Relaxed point defects in Cu4ZrS4 (I-42m)

Each is one defect in a periodic cell, named by the atoms that it adds and removes. Nearby atoms may have rearranged, and its site needn't be the most stable one. Unless it was free, the lattice is the bulk crystal's, which may come from another functional.

One Cu vacancy (Cu31S32Zr8), relaxed in r2SCAN:
71
Lattice="-11.4003 0 0 0 -11.4003 0 5.7001 5.7001 10.2584" pbc="T T T"
Zr 0 -11.246 0
Cu -5.7 -8.55 0
Zr 0 -5.854 0
Zr -5.7 -5.694 0
Cu -2.85 -5.654 0.013
Cu -5.7 -2.85 0
Cu 0 -2.85 0
Cu -8.551 -0.046 0.013
Zr -5.7 -0.006 0
S -9.86 -9.951 1.342
S -4.259 -9.958 1.302
S -7.141 -7.143 1.302
S -1.54 -7.15 1.342
S -10.014 -4.317 1.293
S -4.267 -4.243 1.312
S -7.133 -1.457 1.312
S -1.387 -1.383 1.293
Cu 0 -8.55 2.355
Cu -5.7 -8.55 2.568
Cu -8.525 -5.674 2.552
Cu -2.817 -5.712 2.58
Cu -5.7 -2.85 2.612
Cu 0 -2.85 2.56
Cu -8.583 0.011 2.58
Cu -2.876 -0.026 2.552
S 1.402 -7.135 3.772
S -4.363 -7.043 3.849
S -1.455 -4.237 3.838
S 1.455 -1.464 3.838
S -7.037 1.343 3.849
S -1.402 1.435 3.772
S -7.1 -4.31 3.869
S -4.301 -1.39 3.869
Cu 0 -8.55 5.047
Zr -2.85 -8.504 5.06
Cu -2.923 -5.652 5.147
Cu 2.777 -5.748 5.112
Cu 0 -2.85 5.116
Cu -8.477 -0.048 5.147
Cu -2.777 0.048 5.112
Zr -8.551 2.804 5.06
Cu -5.7 2.85 5.142
Cu -5.7 -2.85 5.212
Zr 2.85 -2.897 5.198
Zr -2.85 -2.804 5.198
S -7.155 -7.164 6.421
S -1.399 -7.091 6.389
S 1.337 -4.357 6.41
S -1.337 -1.343 6.41
S 1.399 1.39 6.389
S -4.246 1.464 6.421
S -4.298 -4.265 6.487
S -7.102 -1.435 6.487
Cu 0 2.85 7.647
Cu -2.825 -5.726 7.706
Cu 2.883 -5.689 7.678
Cu 0 -2.85 7.691
Cu -2.883 -0.011 7.678
Cu 2.825 0.026 7.706
Cu -5.7 2.85 7.698
Cu -5.7 -2.85 7.904
S 4.16 -4.25 8.917
S -4.16 -1.45 8.917
S -1.433 1.457 8.946
S 1.433 4.243 8.946
S -1.441 -4.257 8.957
S 1.441 -1.443 8.957
S 4.313 1.383 8.966
S -4.313 4.317 8.966
Cu -2.85 0.046 10.245
Cu 2.85 5.654 10.245
